Relaxed structures: Ba2YMoO6

Films of Ba2YMoO6 with (110) faces were cut to different thicknesses. Each has the bulk's composition, and bare surfaces. The in-plane lattice was held at the bulk's, and all atoms relaxed.

Ba2YMoO6 (Fm-3m), relaxed in r2SCAN:
{"group": "Fm-3m", "cell": {"a": 8.391}, "sites": [["Ba", "8c", 0.25, 0.25, 0.25], ["Mo", "4b", 0, 0, 0.5], ["O", "24e", 0, 0, 0.2659], ["Y", "4a", 0, 0, 0]]}

Ba2YMoO6 (Fm-3m), relaxed in PBEsol:
{"group": "Fm-3m", "cell": {"a": 8.336}, "sites": [["Ba", "8c", 0.25, 0.25, 0.25], ["Mo", "4b", 0, 0, 0.5], ["O", "24e", 0, 0, 0.2655], ["Y", "4a", 0, 0, 0]]}

The (110) surface of Ba2YMoO6 (Fm-3m), 5.9 Å film, relaxed in r2SCAN:
20
Lattice="5.9333 0 0 0 8.3909 0 0 0 18.7121" pbc="T T F"
O 1.494 0 6.868
O 4.439 0 6.868
Y 2.967 4.195 7.832
Mo 2.967 0 7.86
Ba 0 1.932 7.984
O 2.967 1.99 7.972
O 2.967 6.401 7.972
Ba 0 6.459 7.984
O 1.352 4.195 9.148
O 4.581 4.195 9.148
O 1.615 0 9.564
O 4.319 0 9.564
O 0 2.206 10.741
Ba 2.967 2.263 10.728
Ba 2.967 6.128 10.728
O 0 6.185 10.741
Y 0 0 10.88
Mo 0 4.195 10.852
O 1.472 4.195 11.844
O 4.461 4.195 11.844

The (110) surface of Ba2YMoO6 (Fm-3m), 5.9 Å film, relaxed in PBEsol:
20
Lattice="5.8945 0 0 0 8.3361 0 0 0 18.7121" pbc="T T F"
O 1.464 0 6.895
O 4.431 0 6.895
Y 2.947 4.168 7.829
Mo 2.947 0 7.883
Ba 0 1.904 8.016
O 2.947 1.987 7.966
O 2.947 6.349 7.966
Ba 0 6.432 8.016
O 1.338 4.168 9.142
O 4.557 4.168 9.142
O 1.609 0 9.57
O 4.285 0 9.57
O 0 2.181 10.746
Ba 2.947 2.264 10.696
Ba 2.947 6.072 10.696
O 0 6.155 10.746
Mo 0 4.168 10.829
Y 0 0 10.883
O 1.484 4.168 11.817
O 4.411 4.168 11.817

The (110) surface of Ba2YMoO6 (Fm-3m), 8.8 Å film, relaxed in r2SCAN:
30
Lattice="5.9333 0 0 0 8.3909 0 0 0 21.6594" pbc="T T F"
O 1.508 0 6.647
O 4.426 0 6.647
Mo 2.967 0 7.667
O 2.967 1.997 7.83
O 2.967 6.394 7.83
Ba 0 1.864 7.919
Ba 0 6.527 7.919
Y 2.967 4.195 7.993
O 1.586 0 9.288
O 4.347 0 9.288
O 1.375 4.195 9.333
O 4.558 4.195 9.333
Y 0 0 10.83
Ba 2.967 1.972 10.83
O 0 2.26 10.83
Mo 0 4.195 10.83
O 0 6.131 10.83
Ba 2.967 6.419 10.83
O 1.375 4.195 12.326
O 4.558 4.195 12.326
O 1.586 0 12.371
O 4.347 0 12.371
Ba 0 1.864 13.741
Y 2.967 4.195 13.667
Ba 0 6.527 13.741
O 2.967 1.997 13.829
O 2.967 6.394 13.829
Mo 2.967 0 13.992
O 1.508 0 15.013
O 4.426 0 15.013

The (110) surface of Ba2YMoO6 (Fm-3m), 8.8 Å film, relaxed in PBEsol:
30
Lattice="5.8945 0 0 0 8.3361 0 0 0 21.6594" pbc="T T F"
O 1.475 0 6.677
O 4.419 0 6.677
Mo 2.947 0 7.692
O 2.947 1.993 7.841
O 2.947 6.343 7.841
Ba 0 1.833 7.95
Y 2.947 4.168 8.013
Ba 0 6.503 7.95
O 1.584 0 9.299
O 4.311 0 9.299
O 1.378 4.168 9.375
O 4.517 4.168 9.375
Y 0 0 10.83
Ba 2.947 1.954 10.83
O 0 2.223 10.83
Mo 0 4.168 10.83
O 0 6.113 10.83
Ba 2.947 6.382 10.83
O 1.378 4.168 12.284
O 4.517 4.168 12.284
O 1.584 0 12.361
O 4.311 0 12.361
Y 2.947 4.168 13.647
Ba 0 1.833 13.709
Ba 0 6.503 13.709
O 2.947 1.993 13.819
O 2.947 6.343 13.819
Mo 2.947 0 13.967
O 1.475 0 14.983
O 4.419 0 14.983

The (110) surface of Ba2YMoO6 (Fm-3m), 11.8 Å film, relaxed in r2SCAN:
40
Lattice="5.9333 0 0 0 8.3909 0 0 0 24.6067" pbc="T T F"
O 1.512 0 6.686
O 4.422 0 6.686
Mo 2.967 0 7.715
Ba 0 1.85 7.942
O 2.967 1.998 7.855
Y 2.967 4.195 7.915
O 2.967 6.393 7.855
Ba 0 6.541 7.942
O 1.593 0 9.333
O 4.34 0 9.333
O 1.401 4.195 9.303
O 4.532 4.195 9.303
Ba 2.967 2.024 10.781
O 0 2.239 10.751
Mo 0 4.195 10.756
O 0 6.151 10.751
Ba 2.967 6.367 10.781
Y 0 0 10.904
O 1.392 4.195 12.138
O 4.541 4.195 12.138
O 1.574 0 12.469
O 4.359 0 12.469
Y 2.967 4.195 13.703
Ba 0 2.171 13.825
Ba 0 6.219 13.825
Mo 2.967 0 13.851
O 2.967 1.956 13.855
O 2.967 6.435 13.855
O 1.566 0 15.304
O 4.368 0 15.304
O 1.374 4.195 15.273
O 4.56 4.195 15.273
Y 0 0 16.692
Ba 2.967 2.346 16.665
Ba 2.967 6.045 16.665
O 0 2.198 16.752
O 0 6.193 16.752
Mo 0 4.195 16.892
O 1.455 4.195 17.92
O 4.478 4.195 17.92

The (110) surface of Ba2YMoO6 (Fm-3m), 11.8 Å film, relaxed in PBEsol:
40
Lattice="5.8945 0 0 0 8.3361 0 0 0 24.6067" pbc="T T F"
O 1.482 0 6.727
O 4.413 0 6.727
Mo 2.947 0 7.751
O 2.947 1.989 7.879
Y 2.947 4.168 7.937
O 2.947 6.347 7.879
Ba 0 1.824 7.995
Ba 0 6.512 7.995
O 1.396 4.168 9.323
O 4.499 4.168 9.323
O 1.589 0 9.359
O 4.306 0 9.359
Ba 2.947 2.009 10.792
O 0 2.213 10.76
Mo 0 4.168 10.761
O 0 6.123 10.76
Ba 2.947 6.327 10.792
Y 0 0 10.924
O 1.383 4.168 12.136
O 4.511 4.168 12.136
O 1.564 0 12.47
O 4.331 0 12.47
Y 2.947 4.168 13.683
Mo 2.947 0 13.845
O 2.947 1.955 13.847
Ba 0 2.159 13.814
Ba 0 6.177 13.814
O 2.947 6.381 13.847
O 1.358 4.168 15.248
O 4.536 4.168 15.248
O 1.551 0 15.284
O 4.343 0 15.284
Ba 2.947 2.344 16.612
Ba 2.947 5.992 16.612
Y 0 0 16.67
O 0 2.179 16.728
O 0 6.157 16.728
Mo 0 4.168 16.856
O 1.465 4.168 17.88
O 4.429 4.168 17.88
